Relaxed surfaces of Hf3SiC2 (P63/mmc)

Miller indices refer to the conventional cell with roughly a = 3.3 Å, c = 18.6 Å. A slab's termination, or an adsorbate's site, needn't be the most stable one. Unless it was free, the lattice is the bulk crystal's, which may come from another functional.

A (10-10) slab (16 C, 24 Hf and 8 Si atoms), relaxed in r2SCAN:
48
Lattice="3.2935 0 0 0 18.5396 0 0 0 29.2613" pbc="T T F"
Si 0 4.635 8.25
Hf 1.647 2.436 8.561
Hf 1.647 6.833 8.561
C 0 1.266 9.391
C 0 8.004 9.391
Si 1.647 4.635 10.146
Hf 1.647 0.016 10.492
Hf 1.647 9.254 10.492
Hf 0 2.612 11.299
Hf 0 6.658 11.299
C 0 10.637 11.3
C 0 17.173 11.3
Hf 1.647 11.815 12.228
Hf 1.647 15.995 12.228
C 1.647 1.384 12.261
C 1.647 7.886 12.261
Si 0 13.905 13.042
Si 0 4.635 13.138
Hf 0 0.023 13.244
Hf 0 9.247 13.244
C 1.647 10.664 14.143
C 1.647 17.145 14.143
Hf 1.647 2.613 14.17
Hf 1.647 6.657 14.17
C 0 1.395 15.118
C 0 7.875 15.118
Hf 0 11.883 15.091
Hf 0 15.927 15.091
Hf 1.647 9.293 16.017
Hf 1.647 18.517 16.017
Si 1.647 13.905 16.123
Si 1.647 4.635 16.22
Hf 0 2.545 17.033
Hf 0 6.725 17.033
C 0 10.654 17
C 0 17.156 17
C 1.647 1.367 17.961
C 1.647 7.903 17.961
Hf 1.647 11.882 17.963
Hf 1.647 15.927 17.963
Hf 0 9.286 18.77
Hf 0 18.524 18.77
Si 0 13.905 19.116
C 1.647 10.536 19.87
C 1.647 17.274 19.87
Hf 0 11.706 20.7
Hf 0 16.103 20.7
Si 1.647 13.905 21.011

A (10-10) slab with Hf2 beyond the crystal's formula (16 C, 26 Hf and 8 Si atoms), relaxed in r2SCAN:
50
Lattice="3.2935 0 0 0 18.5396 0 0 0 26.409" pbc="T T F"
Hf 0 9.368 7.665
Hf 0 18.442 7.665
Si 0 4.635 8.016
Hf 1.647 2.472 8.395
Hf 1.647 6.798 8.395
C 1.647 10.667 8.459
C 1.647 17.142 8.459
C 0 1.271 9.377
C 0 7.998 9.377
Hf 0 11.874 9.427
Hf 0 15.935 9.427
Si 1.647 4.635 10.07
Si 1.647 13.905 10.274
Hf 1.647 9.314 10.396
Hf 1.647 18.496 10.396
Hf 0 2.563 11.235
Hf 0 6.706 11.235
C 0 10.709 11.321
C 0 17.1 11.321
C 1.647 1.382 12.229
C 1.647 7.888 12.229
Hf 1.647 11.891 12.294
Hf 1.647 15.918 12.294
Si 0 4.635 13.047
Hf 0 0 13.205
Hf 0 9.27 13.205
Si 0 13.905 13.362
Hf 1.647 2.622 14.115
Hf 1.647 6.648 14.115
C 1.647 10.651 14.18
C 1.647 17.158 14.18
C 0 1.439 15.088
C 0 7.83 15.088
Hf 0 11.833 15.174
Hf 0 15.976 15.174
Hf 1.647 0.044 16.013
Hf 1.647 9.226 16.013
Si 1.647 4.635 16.135
Si 1.647 13.905 16.339
Hf 0 2.605 16.983
Hf 0 6.665 16.983
C 0 10.541 17.032
C 0 17.268 17.032
C 1.647 1.398 17.95
C 1.647 7.872 17.95
Hf 1.647 11.742 18.014
Hf 1.647 16.068 18.014
Si 0 13.905 18.393
Hf 0 0.098 18.744
Hf 0 9.172 18.744

A (10-10) slab with Hf4Si4 beyond the crystal's formula (32 C, 52 Hf and 20 Si atoms), relaxed in r2SCAN:
104
Lattice="6.587 0 0 0 18.5396 0 0 0 26.409" pbc="T T F"
Hf 0 9.315 7.659
Hf 3.293 9.315 7.659
Hf 0 18.494 7.659
Hf 3.293 18.494 7.659
Si 0 4.635 8.01
Si 3.293 4.635 8.01
Si 1.647 13.905 8.031
Si 4.94 13.905 8.031
Hf 1.647 2.515 8.421
Hf 4.94 2.515 8.421
Hf 1.647 6.754 8.421
Hf 4.94 6.754 8.421
C 1.647 10.563 8.431
C 4.94 10.563 8.431
C 1.647 17.247 8.431
C 4.94 17.247 8.431
Hf 0 11.886 9.329
Hf 3.293 11.886 9.329
Hf 0 15.923 9.329
Hf 3.293 15.923 9.329
C 0 1.306 9.389
C 3.293 1.306 9.389
C 0 7.964 9.389
C 3.293 7.964 9.389
Si 1.647 4.635 10.11
Si 4.94 4.635 10.11
Hf 1.647 9.314 10.387
Hf 4.94 9.314 10.387
Si 1.647 13.905 10.409
Si 4.94 13.905 10.409
Hf 1.647 18.496 10.387
Hf 4.94 18.496 10.387
Hf 0 2.567 11.262
Hf 3.293 2.567 11.262
Hf 0 6.702 11.262
Hf 3.293 6.702 11.262
C 0 10.689 11.304
C 3.293 10.689 11.304
C 0 17.12 11.304
C 3.293 17.12 11.304
C 1.647 1.383 12.236
C 4.94 1.383 12.236
C 1.647 7.887 12.236
C 4.94 7.887 12.236
Hf 1.647 11.87 12.265
Hf 4.94 11.87 12.265
Hf 1.647 15.94 12.265
Hf 4.94 15.94 12.265
Si 0 4.635 13.075
Si 3.293 4.635 13.075
Hf 0 0 13.205
Hf 3.293 0 13.205
Hf 0 9.27 13.205
Hf 3.293 9.27 13.205
Si 0 13.905 13.334
Si 3.293 13.905 13.334
Hf 1.647 2.6 14.144
Hf 4.94 2.6 14.144
Hf 1.647 6.67 14.144
Hf 4.94 6.67 14.144
C 1.647 10.653 14.173
C 4.94 10.653 14.173
C 1.647 17.157 14.173
C 4.94 17.157 14.173
C 0 1.42 15.105
C 3.293 1.42 15.105
C 0 7.85 15.105
C 3.293 7.85 15.105
Hf 0 11.837 15.147
Hf 3.293 11.837 15.147
Hf 0 15.972 15.147
Hf 3.293 15.972 15.147
Hf 1.647 0.044 16.022
Hf 4.94 0.044 16.022
Si 1.647 4.635 16
Si 4.94 4.635 16
Hf 1.647 9.226 16.022
Hf 4.94 9.226 16.022
Si 1.647 13.905 16.299
Si 4.94 13.905 16.299
C 0 10.576 17.02
C 3.293 10.576 17.02
C 0 17.233 17.02
C 3.293 17.233 17.02
Hf 0 2.616 17.08
Hf 3.293 2.616 17.08
Hf 0 6.654 17.08
Hf 3.293 6.654 17.08
C 1.647 1.293 17.978
C 4.94 1.293 17.978
C 1.647 7.977 17.978
C 4.94 7.977 17.978
Hf 1.647 11.785 17.988
Hf 4.94 11.785 17.988
Hf 1.647 16.024 17.988
Hf 4.94 16.024 17.988
Si 1.647 4.635 18.378
Si 4.94 4.635 18.378
Si 0 13.905 18.399
Si 3.293 13.905 18.399
Hf 0 0.045 18.75
Hf 3.293 0.045 18.75
Hf 0 9.225 18.75
Hf 3.293 9.225 18.75

A (10-10) slab with C4Hf10 beyond the crystal's formula (32 C, 52 Hf and 14 Si atoms), relaxed in r2SCAN:
98
Lattice="3.2935 0 0 0 37.0793 0 0 0 26.409" pbc="T T F"
Hf 0 9.332 7.521
Hf 0 18.74 7.674
Hf 0 36.905 7.676
Hf 0 27.728 7.822
Si 0 4.579 7.956
Hf 1.647 6.758 8.288
C 1.647 10.651 8.289
Hf 1.647 2.413 8.367
C 1.647 17.382 8.38
Hf 1.647 21.246 8.506
C 1.647 35.613 8.485
Hf 1.647 25.207 8.579
C 1.647 29.061 8.573
C 0 7.977 9.248
Hf 0 11.882 9.238
Hf 0 16.125 9.293
C 0 1.222 9.365
C 0 20.054 9.437
C 0 26.372 9.548
Hf 0 30.286 9.518
Hf 0 34.413 9.466
Si 1.647 4.609 10.003
Si 1.647 13.986 10.042
Hf 1.647 9.31 10.24
Si 1.647 23.2 10.296
Si 1.647 32.368 10.326
Hf 1.647 18.644 10.387
Hf 1.647 36.996 10.402
Hf 1.647 27.753 10.545
Hf 0 6.707 11.127
C 0 10.721 11.135
Hf 0 2.544 11.203
C 0 17.206 11.238
C 0 35.608 11.344
Hf 0 21.179 11.392
C 0 29.169 11.445
Hf 0 25.187 11.462
C 1.647 7.902 12.102
Hf 1.647 11.917 12.077
Hf 1.647 15.978 12.138
C 1.647 1.374 12.214
C 1.647 19.959 12.313
Hf 1.647 34.432 12.328
C 1.647 26.383 12.424
Hf 1.647 30.375 12.39
Si 0 4.657 12.985
Hf 0 9.305 13.047
Si 0 13.929 13.119
Hf 0 0 13.205
Hf 0 18.54 13.205
Si 0 23.15 13.29
Hf 0 27.774 13.362
Si 0 32.422 13.424
Hf 1.647 6.704 14.019
C 1.647 10.697 13.985
Hf 1.647 2.647 14.081
C 1.647 17.121 14.096
C 1.647 35.705 14.195
Hf 1.647 21.101 14.271
Hf 1.647 25.162 14.332
C 1.647 29.177 14.307
Hf 0 11.892 14.947
C 0 7.91 14.964
Hf 0 15.901 15.017
C 0 1.472 15.065
C 0 19.873 15.171
Hf 0 34.535 15.206
C 0 26.359 15.274
Hf 0 30.373 15.282
Hf 1.647 9.327 15.864
Hf 1.647 0.083 16.007
Hf 1.647 18.436 16.022
Si 1.647 4.712 16.083
Si 1.647 13.879 16.113
Hf 1.647 27.769 16.169
Si 1.647 23.094 16.367
Si 1.647 32.47 16.406
Hf 0 2.666 16.943
Hf 0 6.793 16.891
C 0 10.707 16.862
C 0 17.026 16.972
C 0 35.857 17.044
Hf 0 20.954 17.116
Hf 0 25.197 17.171
C 0 29.103 17.161
C 1.647 8.018 17.836
Hf 1.647 11.872 17.83
C 1.647 1.466 17.924
Hf 1.647 15.833 17.903
C 1.647 19.697 18.029
Hf 1.647 34.666 18.042
C 1.647 26.428 18.12
Hf 1.647 30.321 18.121
Si 0 32.5 18.453
Hf 0 9.351 18.587
Hf 0 0.174 18.733
Hf 0 18.34 18.735
Hf 0 27.747 18.888
